Relaxed structures: amorphous SiO2/HfO2 with an oxide layer of 50% B and 50% W

Each slab has the added oxide between SiO2 below and HfO2 above. Learned potentials melted, quenched and relaxed it. DFT then relaxed only its middle, for up to 12 steps.

A slab (B4Hf24O114Si24W4), relaxed in r2SCAN:
170
Lattice="10.5 0 0 0 10.5 0 0 0 30" pbc="T T F"
O 0.84 8.941 5.326
O 9.098 7.178 5.569
O 5.346 7.885 5.645
O 3.725 9.862 5.589
O 8.989 4.465 5.831
O 6.382 10.398 5.78
O 1.665 0.791 5.893
O 8.192 1.866 5.986
O 4.191 5.452 6.022
O 6.791 5.821 6.046
Si 2.143 9.735 6.03
O 2.261 3.598 6.057
Si 9.937 8.491 6.105
Si 5.168 9.394 6.213
O 8.937 9.77 6.195
Si 8.383 5.905 6.315
Si 5.375 6.476 6.444
Si 7.77 0.373 6.494
Si 1.586 2.216 6.655
Si 9.028 3.075 6.683
Si 2.922 4.879 6.849
O 0.037 2.566 6.861
O 1.899 6.135 7.088
O 2.336 8.826 7.391
O 10.449 7.977 7.56
O 5.347 9.317 7.842
O 8.534 5.994 7.94
Si 1.474 7.513 7.868
O 2.355 1.893 8.042
O 5.153 6.781 8.041
O 7.542 0.557 8.089
O 8.458 3.424 8.181
O 3.437 4.273 8.28
Si 5.214 8.133 8.956
Si 2.932 2.97 9.095
Si 8.52 4.809 9.051
O 1.621 7.283 9.44
Si 7.225 10.143 9.431
O 6.701 8.561 9.553
O 4.134 2.285 9.915
O 9.939 4.81 9.853
O 8.743 9.965 9.962
O 1.812 3.595 10.074
O 7.344 4.788 10.159
O 4.205 8.154 10.18
O 6.123 0.498 10.298
O 8.373 1.97 10.734
Si 0.662 4.42 10.826
Si 4.797 1.188 10.906
Si 1.2 7.382 10.998
O 3.675 0.032 11.165
O 10.34 8.228 11.179
Si 9.387 9.523 11.358
O 1.111 5.829 11.509
Si 3.705 8.949 11.522
Si 7.308 4.826 11.791
O 2.294 8.235 11.823
O 10.101 0.383 11.931
O 0.224 3.276 11.937
O 7.863 6.301 12.132
W 9.271 2.137 12.158
O 5.155 1.961 12.303
O 5.783 4.539 12.309
O 8.138 9.016 12.28
O 8.235 3.744 12.566
O 4.583 8.807 12.842
Si 7.833 7.616 13.038
Si 5.169 3.315 13.182
O 8.657 1.407 13.775
O 3.716 3.691 13.791
O 6.401 7.661 13.757
B 5.408 8.591 13.891
O 8.976 7.524 14.184
O 6.116 3.149 14.527
O 10.221 9.778 14.928
B 3.076 3.522 14.986
O 5.282 9.26 15.064
O 0.465 1.949 15.273
Si 9.166 8.605 15.364
W 9.558 0.976 15.458
O 2.107 4.339 15.503
O 7.404 5.361 15.613
O 7.856 9.616 15.57
O 3.28 2.465 15.884
O 8.119 2.226 16.068
W 7.001 3.663 16.055
Si 6.361 9.384 16.289
O 9.431 7.735 16.685
W 1.86 3.093 17.049
O 0.136 3.849 17.147
O 6.568 7.95 17.1
O 5.938 0.17 17.158
O 9.663 0.578 17.199
O 5.674 3.807 17.214
Hf 8.021 6.424 17.331
O 8.37 4.261 17.583
O 1.525 1.506 17.808
B 9.534 3.561 17.921
O 3.886 7.913 17.861
B 3.288 6.811 18.286
O 2.554 3.783 18.519
O 1.966 6.635 18.722
O 9.354 6.317 18.848
O 9.627 2.608 18.889
O 4.152 5.823 18.864
Hf 0.093 0.551 19.048
O 6.748 6.1 18.973
Hf 5.81 0.766 19.096
O 6.883 2.555 19.117
O 1.442 9.446 19.078
O 9.488 9.353 19.061
Hf 5.485 7.93 19.246
O 6.855 9.443 19.173
Hf 5.44 4.096 19.404
Hf 0.172 7.762 19.373
O 4.384 2.238 19.533
O 4.402 9.946 19.68
Hf 8.27 2.617 20.592
Hf 2.699 2.764 20.563
Hf 2.805 5.939 20.605
Hf 8.158 6.002 20.606
Hf 2.76 9.389 20.565
Hf 8.161 9.488 20.648
O 9.344 0.805 20.666
O 3.963 7.665 20.681
O 1.749 0.899 20.814
O 9.173 4.345 20.845
O 4.037 4.318 20.891
O 9.314 7.723 20.945
O 6.759 0.753 21.017
O 1.507 4.326 21.014
O 6.66 4.329 20.995
O 1.44 7.689 21.039
O 6.707 7.755 21.039
O 2.622 2.538 22.696
O 7.87 2.55 22.688
O 2.624 6.044 22.695
O 7.874 6.036 22.688
O 2.62 9.541 22.696
O 7.868 9.537 22.687
O 0.096 2.543 22.882
O 5.344 2.543 22.883
O 0.099 6.044 22.887
O 5.347 6.041 22.881
O 0.094 9.543 22.882
O 5.343 9.543 22.883
Hf 1.213 0.792 23.178
Hf 6.46 0.792 23.171
Hf 1.216 4.292 23.178
Hf 6.467 4.292 23.173
Hf 1.215 7.793 23.18
Hf 6.463 7.792 23.17
Hf 3.882 2.54 24.278
Hf 9.129 2.542 24.272
Hf 3.884 6.04 24.276
Hf 9.128 6.04 24.274
Hf 3.878 9.54 24.279
Hf 9.127 9.54 24.271
O 2.587 0.791 24.65
O 7.837 0.793 24.636
O 2.593 4.293 24.648
O 7.84 4.294 24.649
O 7.838 7.789 24.64
O 5.03 0.792 24.703
O 10.277 0.792 24.7
O 5.034 4.291 24.701
O 10.281 4.29 24.702
O 2.59 7.793 24.652
O 5.032 7.79 24.699
O 10.279 7.793 24.703

A slab (B4Hf24O114Si24W4), relaxed in r2SCAN:
170
Lattice="10.5 0 0 0 10.5 0 0 0 30" pbc="T T F"
O 9.739 0.756 5.35
O 1.187 9.284 5.479
O 9.006 8.667 5.677
O 8.738 3.546 5.776
O 8.251 6.157 5.761
Si 10.173 9.781 5.936
O 2.245 6.961 6.136
O 3.973 8.956 6.079
O 6.047 0.08 6.194
Si 9.345 2.083 6.26
O 5.645 2.652 6.286
O 3.972 4.904 6.285
O 6.487 8.022 6.348
Si 2.411 8.58 6.351
Si 8.047 7.609 6.475
Si 8.325 4.835 6.698
O 3.032 2.526 6.804
Si 5.438 9.182 6.754
O 0.265 2.458 6.926
Si 4.377 3.445 6.918
Si 6.451 1.424 6.998
O 8.058 1.578 7.12
Si 2.793 5.747 7.065
O 1.712 4.614 7.536
O 6.914 4.845 7.545
Si 1.647 2.975 7.559
O 10.213 9.863 7.557
O 9.506 5.06 7.811
O 2.159 9.079 7.887
O 8.411 7.379 8.083
O 3.34 6.514 8.377
O 5.422 9.258 8.397
O 5.941 1.275 8.531
O 4.755 3.789 8.478
O 0.404 7.352 8.48
Si 0.667 8.96 8.501
Si 9.608 6.411 8.709
Si 6.05 4.673 8.926
O 1.731 2.239 8.988
Si 5.762 10.448 9.48
O 5.568 6.085 9.57
Si 4.007 6.494 9.843
O 9.813 3.221 9.945
O 7.205 4.049 9.924
O 0.436 9.495 9.941
O 9.276 5.835 10.192
Si 0.803 2.656 10.311
O 7.157 10.345 10.376
Si 8.717 4.312 10.506
O 3.645 7.919 10.5
O 4.438 10.448 10.455
O 3.493 5.326 10.823
O 0.683 1.345 11.222
O 1.493 3.796 11.216
Si 3.595 9.315 11.316
Si 0.568 10.252 11.325
Si 7.992 0.037 11.802
O 2.072 9.74 11.799
Si 2.883 4.28 11.872
O 9.547 9.992 11.928
O 3.794 2.951 12.137
O 8.595 4.144 12.119
O 8.051 1.603 12.225
O 4.471 9.056 12.645
O 7.07 9.768 12.883
Si 7.797 3.019 12.963
O 6.21 3.332 12.971
Si 4.849 2.539 13.284
O 2.743 4.993 13.305
O 5.111 0.962 13.38
Si 5.564 9.917 13.451
O 0.931 6.814 14.059
O 8.208 3.108 14.527
O 4.288 2.947 14.776
O 7.249 7.728 14.843
W 1.931 5.726 14.875
O 5.516 9.32 14.949
O 1.104 3.973 15.038
O 10.095 1.863 15.29
O 3.579 6.577 15.322
B 8.327 7.129 15.416
O 9.511 7.896 15.366
B 6.077 8.162 15.379
B 9.131 2.9 15.486
O 2.355 1.435 15.815
O 8.368 5.969 16.058
W 1.043 2.521 16.256
O 1.409 9.209 16.336
O 5.478 7.482 16.401
B 4.262 6.874 16.473
W 4.165 2.519 16.579
O 9.378 3.582 16.629
O 1.407 6.028 16.631
O 5.209 1.087 16.728
W 10.306 8.753 16.766
O 9.174 10.171 16.834
O 2.513 3.622 17.079
O 5.192 3.81 17.159
O 3.892 6.468 17.73
Hf 8.856 5.319 17.867
O 0.7 1.84 17.977
O 10.008 7.379 18.01
O 3.577 1.664 18.399
O 7.356 4.099 18.508
Hf 2.089 5.383 18.466
O 7.269 6.562 18.507
O 7.179 1.389 18.569
O 7.065 9.375 18.636
O 3.665 9.569 18.586
O 0.174 4.62 18.656
O 0.251 9.655 18.694
Hf 8.716 0.112 18.795
Hf 5.458 0.277 18.818
Hf 5.637 5.31 18.79
Hf 1.991 0.265 18.922
O 3.76 4.483 19.112
O 1.934 7.028 19.682
O 9.207 1.656 19.991
Hf 7.326 2.829 20.078
Hf 0.173 3.089 20.085
O 5.316 6.923 20.078
Hf 7.232 7.899 20.056
Hf 0.079 8.018 20.091
Hf 3.712 8.184 20.078
Hf 3.635 2.838 20.18
O 1.891 1.664 20.32
O 5.374 1.694 20.25
O 9.016 6.907 20.357
O 5.716 4.213 20.531
O 8.906 9.425 20.486
O 5.375 9.469 20.537
O 8.952 4.077 20.619
O 1.88 4.203 20.564
O 2.002 9.464 20.563
O 0.192 3.03 22.206
O 3.717 3.031 22.209
O 7.205 3.028 22.212
O 0.207 8.28 22.204
O 3.727 8.282 22.202
O 7.217 8.279 22.207
O 0.208 0.308 22.397
O 3.712 0.309 22.395
O 7.211 0.309 22.404
O 0.209 5.556 22.404
O 3.715 5.557 22.405
O 7.211 5.559 22.41
Hf 1.96 4.45 22.689
Hf 5.463 4.444 22.698
Hf 8.957 4.443 22.695
Hf 1.961 9.699 22.682
Hf 5.463 9.695 22.686
Hf 8.959 9.694 22.688
Hf 0.204 1.781 23.789
Hf 3.709 1.78 23.79
Hf 7.207 1.781 23.797
Hf 0.213 7.033 23.79
Hf 3.718 7.035 23.79
Hf 7.215 7.035 23.797
O 1.958 0.64 24.207
O 5.454 0.635 24.213
O 8.96 0.635 24.215
O 1.951 3.08 24.156
O 5.457 3.078 24.174
O 8.95 3.078 24.173
O 1.964 5.893 24.213
O 5.462 5.889 24.221
O 8.966 5.888 24.219
O 1.968 8.333 24.153
O 5.468 8.331 24.165
O 8.964 8.33 24.167

A slab (B4Hf24O114Si24W4), relaxed in r2SCAN:
170
Lattice="10.5 0 0 0 10.5 0 0 0 30" pbc="T T F"
O 0.157 7.94 5.438
O 8.508 2.124 5.47
O 2.84 7.321 5.52
O 8 7.351 5.481
O 0.565 1.267 5.625
O 2.162 9.77 5.635
O 5.884 2.443 5.71
O 5.411 6.386 5.685
O 3.276 1.653 5.841
O 7.429 4.682 5.838
O 9.048 9.944 5.836
Si 1.643 8.293 6.018
Si 9.534 1 6.103
Si 7.337 3.072 6.144
Si 9.2 8.319 6.087
Si 1.981 0.748 6.25
Si 6.974 6.236 6.157
Si 3.934 6.487 6.38
O 3.195 5.057 6.605
Si 4.66 1.943 6.66
O 4.979 0.571 7.475
O 1.437 8.235 7.614
O 9.583 1.3 7.707
O 4.41 3.12 7.749
O 9.196 7.953 7.69
O 7.467 2.858 7.752
O 7.012 6.582 7.758
O 4.149 7.168 7.821
O 1.915 0.639 7.896
Si 3.121 4.091 7.893
O 1.792 3.168 8.025
O 7.395 0.229 8.322
Si 8.22 1.629 8.51
Si 5.835 0.018 8.728
Si 8.152 7.243 8.718
Si 1.863 1.843 8.987
O 3.337 4.994 9.181
Si 1.456 8.553 9.179
O 5.331 9.055 9.153
O 8.934 5.943 9.349
Si 4.37 7.756 9.291
O 2.916 8.301 9.798
O 5.688 1.097 9.994
O 8.498 1.899 10.012
O 3.062 2.253 10.025
O 7.662 8.148 9.972
O 0.262 8.942 10.019
O 0.702 1.508 10.081
O 5.56 3.849 10.343
O 4.911 6.58 10.31
Si 4.407 5.02 10.398
Si 9.121 5.559 10.909
Si 5.706 2.337 11.053
O 9.156 4.011 11.236
O 10.491 6.256 11.445
Si 8.565 2.544 11.469
Si 3.125 2.916 11.554
O 3.452 4.52 11.623
Si 7.723 7.84 11.582
Si 0.686 1.493 11.72
O 7.847 6.209 11.709
O 7.045 2.409 11.982
O 4.461 2.175 12.102
O 1.705 2.658 12.249
O 9.692 1.727 12.285
O 9.099 8.379 12.268
O 1.291 0.154 12.354
O 6.376 8.296 12.352
Si 10.355 7.361 12.629
O 1.244 8.146 12.912
B 6.011 7.779 13.586
Si 1.249 9.614 13.561
O 9.97 6.587 13.992
O 4.765 7.521 14.02
O 8.118 4.368 14.242
O 7.012 7.469 14.517
O 10.44 9.754 14.503
O 2.606 9.899 14.476
O 8.016 0.346 14.675
B 6.976 4.107 14.912
O 6.453 2.841 14.971
Hf 8.456 6.155 15.086
O 5.303 0.414 15.189
O 6.44 5.168 15.641
W 9.069 9.783 15.832
Hf 5.179 6.79 15.915
W 3.771 10.218 15.857
W 6.945 1.367 16.016
O 8.834 8.043 16.174
O 3.619 5.731 16.272
O 4.596 8.764 16.445
O 8.5 2.308 16.559
O 3.382 1.274 16.749
O 9.143 5.641 16.979
O 7.622 10.33 16.987
O 10.227 10.298 17.05
O 0.768 7.624 17.078
O 2.406 9.666 17.325
O 5.857 1.7 17.386
B 9.23 2.496 17.737
O 0.057 2.219 17.881
W 9.953 6.938 17.968
O 5.332 6.751 18.075
Hf 3.577 5.494 18.206
B 2.208 8.635 18.21
Hf 4.103 2.234 18.439
O 2.56 3.735 18.39
Hf 0.998 0.558 18.54
O 2.869 7.477 18.56
O 4.995 4.06 18.723
O 8.511 2.876 18.836
O 8.941 8.169 18.899
O 0.331 6.183 19.313
O 1.421 9.059 19.28
O 2.417 1.556 19.517
O 5.328 9.534 19.453
O 10.068 0.374 19.973
O 5.249 1.744 20.018
Hf 5.475 7.578 19.961
O 2.646 5.524 20.218
Hf 1.996 3.587 20.388
Hf 1.898 7.385 20.52
Hf 8.954 2.102 20.561
O 6.068 5.804 20.558
Hf 8.995 9.2 20.647
Hf 5.614 3.947 20.694
O 7.747 0.418 20.764
Hf 5.83 0.106 20.918
O 0.213 2.945 21.113
O 3.771 7.917 21.126
O 7.114 8.396 21.097
O 7.287 3.021 21.244
O 3.724 3.255 21.232
O 0.112 8.108 21.249
O 1.972 4.309 22.837
O 5.47 4.315 22.834
O 8.971 4.309 22.832
O 1.973 9.557 22.836
O 5.471 9.564 22.832
O 8.968 9.56 22.833
O 1.97 1.78 23.029
O 5.47 1.787 23.027
O 8.971 1.783 23.029
O 1.97 7.03 23.03
O 5.47 7.037 23.033
O 8.971 7.032 23.023
Hf 0.221 2.897 23.318
Hf 3.72 2.9 23.318
Hf 7.221 2.901 23.315
Hf 0.221 8.146 23.315
Hf 3.719 8.149 23.32
Hf 7.221 8.151 23.316
Hf 1.97 0.31 24.42
Hf 5.47 0.314 24.417
Hf 8.969 0.312 24.418
Hf 1.97 5.56 24.422
Hf 5.47 5.564 24.421
Hf 8.97 5.563 24.416
O 0.22 1.458 24.847
O 3.719 1.46 24.844
O 7.219 1.461 24.842
O 0.22 4.267 24.789
O 3.721 4.268 24.793
O 7.221 4.269 24.789
O 0.217 6.709 24.844
O 3.718 6.71 24.848
O 7.223 6.711 24.843
O 0.219 9.516 24.787
O 3.721 9.518 24.793
O 7.22 9.519 24.791

A slab (B4Hf24O114Si24W4), relaxed in r2SCAN:
170
Lattice="10.5 0 0 0 10.5 0 0 0 30" pbc="T T F"
O 2.934 7.616 5.231
O 2.021 5.082 5.385
O 2.283 10.496 5.6
O 10.009 3.853 5.75
O 4.697 5.555 5.79
Si 3.159 6.142 5.915
O 1.854 2.555 6.005
O 7.084 4.106 6.006
Si 2.674 8.983 6.113
Si 1.091 3.98 6.183
O 6.705 0.15 6.364
Si 2.622 1.268 6.583
O 4.266 1.364 6.571
Si 8.585 3.684 6.597
O 9.384 10.019 6.56
Si 6.032 5.204 6.68
O 4.204 9.258 6.691
O 8.49 2.088 6.94
O 6.965 6.523 6.933
O 1.292 8.655 6.945
Si 5.177 0.056 6.97
Si 8.154 0.487 7.091
O 9.471 7.399 7.163
Si 10.236 8.835 7.356
O 2.877 6.383 7.503
O 1.141 4.42 7.75
O 8.774 4.814 7.777
Si 8.352 6.4 7.796
O 2.164 1.002 8.143
O 5.543 4.683 8.153
O 5.476 10.496 8.533
Si 2.068 5.465 8.566
O 8.065 0.122 8.669
O 10.206 9.215 8.937
O 6.597 2.347 9.023
O 4.1 2.57 9.216
Si 5.454 3.491 9.259
O 1.049 6.563 9.278
O 7.993 6.707 9.294
Si 6.497 0.789 9.531
Si 2.88 1.53 9.513
O 2.772 4.714 9.835
Si 9.1 9.883 9.926
O 3.336 0.224 10.303
O 1.767 2.342 10.374
O 5.707 4.287 10.623
O 8.172 8.821 10.676
O 0.369 4.621 10.764
Si 0.564 6.246 10.807
Si 8.178 7.21 10.794
Si 1.789 3.868 10.886
O 9.871 0.334 10.977
O 6.688 0.458 11.007
O 9.678 6.879 11.305
O 7.008 6.494 11.624
Si 5.798 5.405 11.785
O 1.757 6.678 11.8
O 3.563 8.585 11.833
Si 3.263 10.165 11.827
O 4.38 6.138 11.898
O 1.687 10.284 12.247
Si 0.154 0.188 12.419
Si 3.206 7.123 12.386
O 2.127 3.867 12.479
O 4.287 0.518 12.702
O 6.114 4.57 13.109
O 6.06 9.091 13.195
O 0.179 1.579 13.28
O 6.794 1.96 13.268
O 10.063 4.112 13.325
O 9.794 9.653 13.312
W 5.973 0.217 13.721
W 1.13 3.036 13.897
Si 6.683 3.367 14.011
O 3.099 7.031 14.002
B 9.156 4.733 14.081
B 10.08 8.71 14.241
O 9.299 6.07 14.317
O 0.771 8.094 14.266
O 2.664 2.278 14.401
O 8.062 4.065 14.663
O 7.318 10.437 15.002
B 8.64 6.929 15.14
Si 1.983 7.424 15.098
O 9.03 8.273 15.073
O 4.872 0.556 15.16
O 5.771 3.307 15.341
O 0.745 3.586 15.538
Hf 4.11 2.237 15.984
O 1.497 6.159 15.975
O 7.665 6.677 16.006
O 2.543 8.576 16.095
O 0.279 10.04 16.327
O 3.09 3.976 16.462
Hf 7.597 9.27 16.597
O 2.589 0.968 16.75
Hf 7.008 4.803 16.716
O 5.869 8.664 17.148
O 5.242 5.106 17.242
W 1.817 9.954 17.157
W 1.611 4.742 17.265
O 7.66 3.078 17.488
O 7.647 0.408 17.792
O 10.401 4.677 17.806
O 4.718 2.271 17.891
O 8.951 8.85 18.237
O 7.849 5.4 18.503
O 2.386 5.92 18.471
O 3.164 9.222 18.516
O 10.377 2.254 18.696
O 2.176 3.447 18.685
Hf 4.306 4.345 18.824
O 0.914 10.233 18.823
Hf 8.882 3.634 18.933
Hf 5.035 8.275 18.924
Hf 9.423 0.509 19.05
Hf 6.222 1.424 18.962
O 5.185 6.281 19.413
B 8.249 8.681 19.399
O 7.235 7.801 19.561
O 5.922 3.554 19.742
O 5.849 9.926 19.663
O 8.015 1.871 19.827
Hf 6.988 5.926 20.292
O 1.025 7.817 20.262
Hf 2.139 9.431 20.345
Hf 1.373 2.563 20.386
O 8.5 9.604 20.412
Hf 1.727 6.02 20.533
O 2.764 1.118 20.694
O 3.352 4.705 20.657
O 3.759 8.126 20.718
O 0.449 4.496 20.817
O 10.404 1.197 20.869
O 8.302 4.237 20.851
O 5.65 1.308 21.008
Hf 6.682 3.086 21.689
Hf 6.714 10.092 21.729
O 5.851 5.12 21.82
O 8.275 6.494 21.955
O 6.225 7.901 22.279
O 2.697 9.71 22.277
O 2.333 3.065 22.403
O 2.551 6.325 22.417
O 0.208 9.685 22.401
Hf 3.909 1.073 22.54
O 7.615 1.51 22.471
Hf 9.515 0.93 22.692
O 4.957 2.892 22.692
Hf 3.852 4.686 22.717
Hf 9.548 4.753 22.657
O 0.094 6.543 22.655
Hf 4.14 8.11 22.726
O 10.203 2.849 22.896
O 5.136 10.034 22.964
Hf 9.21 8.053 23.062
O 8.207 9.846 23.06
O 7.639 4.266 23.437
Hf 6.765 6.13 23.516
O 4.77 6.276 23.777
Hf 1.516 9.783 23.99
Hf 1.34 2.898 24.097
Hf 1.454 6.436 24.116
O 2.728 1.115 24.202
O 0.224 0.933 24.384
O 2.72 4.54 24.425
O 0.244 4.724 24.437
O 2.809 8.161 24.356
O 8.041 7.256 24.467
O 0.282 8.193 24.541

A slab (B4Hf24O114Si24W4), relaxed in r2SCAN:
170
Lattice="10.5 0 0 0 10.5 0 0 0 30" pbc="T T F"
O 0.076 7.246 5.282
O 2.615 6.814 5.458
O 7.717 6.801 5.811
O 5.443 2.107 5.949
O 3.907 4.44 5.863
O 1.752 9.341 5.924
O 6.523 4.466 6
Si 1.427 7.761 6.034
O 3.986 0.092 6.108
O 5.176 6.732 6.101
Si 9.23 7.217 6.211
Si 3.738 6.014 6.291
O 6.92 10.473 6.294
Si 5.208 3.607 6.426
O 9.103 8.836 6.397
Si 5.449 0.635 6.628
Si 6.545 5.991 6.567
Si 2.524 10.424 6.856
O 1.488 1.186 7.082
Si 8.323 10.082 7.065
O 9.348 0.839 7.267
O 10.342 3.313 7.296
O 9.539 5.99 7.256
O 1.266 7.563 7.651
Si 0.108 1.765 7.776
O 3.376 6.123 7.876
O 5.057 3.62 8.042
Si 10.142 4.735 8.076
O 5.37 0.556 8.248
O 6.45 5.825 8.218
O 2.964 9.984 8.375
O 7.96 9.428 8.491
Si 2.001 6.512 8.647
O 1.083 5.178 8.687
Si 5.653 4.68 9.105
Si 4.172 0.146 9.253
O 0.269 1.747 9.383
O 9.216 4.564 9.382
O 3.735 1.513 9.992
O 6.727 3.849 9.972
O 9.963 8.591 9.963
Si 8.408 9.102 10.038
O 1.865 7.245 10.093
O 4.53 5.147 10.181
O 4.704 9.6 10.351
Si 0.457 7.654 10.848
Si 0.454 2.211 10.93
Si 9.743 4.786 10.903
O 8.21 10.462 10.879
O 7.615 8.026 11.02
O 0.531 3.82 11.105
O 10.177 6.292 11.229
Si 3.307 1.741 11.539
Si 7.073 3.7 11.534
O 1.72 1.514 11.606
Si 4.391 4.692 11.748
O 9.678 1.801 11.783
O 8.498 4.384 11.847
O 7.068 2.124 11.883
O 3.636 3.269 11.932
Si 8.282 1.072 12.025
Si 4.641 9.627 11.977
O 0.771 8.421 12.227
O 4.003 0.56 12.423
O 5.883 4.43 12.358
O 3.822 8.312 12.382
O 3.661 5.886 12.495
Si 7.097 8.207 12.582
O 6.135 9.525 12.593
B 3.288 7.148 12.829
O 6.121 7.024 13.105
B 1.094 7.922 13.472
O 8.341 0.624 13.587
O 2.231 7.228 13.688
O 8.294 8.344 13.669
B 6.399 6.084 14.062
O 7.681 5.668 14.159
O 0.536 1.46 14.384
O 0.273 8.074 14.526
O 8.812 3.134 14.746
W 9.435 1.427 14.924
O 0.272 5.252 15.047
O 5.432 5.683 14.978
Si 9.256 8.339 14.975
Hf 8.742 4.988 15.588
O 9.321 9.837 15.636
O 2.076 3.61 16.078
B 5.7 5.08 16.19
O 8.96 7.221 16.157
W 1.188 5.073 16.581
O 2.309 6.517 16.581
O 6.945 0.048 16.71
O 9.532 1.611 16.744
O 4.492 1.676 16.659
O 7.001 4.995 16.672
O 4.766 4.576 17.051
O 2.902 9.166 17.34
O 9.98 5.03 17.406
W 5.94 1.163 17.629
Hf 9.123 10.354 17.646
Hf 3.373 3.085 17.662
O 6.873 2.665 17.768
W 2.691 7.68 18.121
O 1.91 4.491 18.431
Hf 9.186 6.935 18.412
O 8.204 8.673 18.406
O 4.315 6.972 18.475
O 0.831 7.107 18.572
O 0.309 10.26 18.648
Hf 6.386 4.44 18.928
O 2.41 1.849 18.987
O 7.831 5.813 19.02
O 5.122 0.517 19.097
O 8.011 0.614 19.116
O 4.635 3.188 19.226
O 2.631 8.145 19.993
Hf 1.007 0.813 20.154
O 10.389 2.545 20.259
O 7.24 3.307 20.284
Hf 1.406 4.049 20.362
O 9.539 7.904 20.39
Hf 7.835 9.235 20.418
Hf 4.086 1.721 20.579
O 5.623 5.436 20.572
Hf 4.61 7.048 20.579
O 6.18 8.217 20.589
Hf 8.361 1.829 20.683
Hf 0.879 7.183 20.709
O 10.439 5.403 20.836
O 2.61 5.732 20.986
O 9.706 0.117 21.107
O 2.769 0.238 21.058
O 6.738 0.349 21.166
O 2.783 3.018 21.281
O 1.091 1.531 22.709
O 4.581 1.531 22.709
O 8.088 1.526 22.707
O 1.094 6.778 22.69
O 4.577 6.779 22.692
O 8.087 6.773 22.688
O 1.089 4.249 22.902
O 4.589 4.25 22.902
O 8.089 4.244 22.893
O 1.092 9.503 22.892
O 4.587 9.503 22.892
O 8.089 9.499 22.886
Hf 2.839 0.122 23.19
Hf 6.339 0.117 23.184
Hf 9.84 0.116 23.185
Hf 2.839 5.366 23.181
Hf 6.34 5.361 23.176
Hf 9.839 5.36 23.176
Hf 1.089 2.779 24.297
Hf 4.589 2.78 24.296
Hf 8.089 2.777 24.293
Hf 1.091 8.026 24.277
Hf 4.587 8.028 24.277
Hf 8.089 8.025 24.272
O 6.337 6.732 24.642
O 9.84 6.729 24.644
O 2.838 1.484 24.672
O 6.339 1.481 24.662
O 9.839 1.479 24.665
O 2.839 3.928 24.715
O 6.342 3.926 24.715
O 9.835 3.924 24.714
O 2.837 6.734 24.655
O 2.839 9.176 24.709
O 6.341 9.172 24.704
O 9.838 9.169 24.702
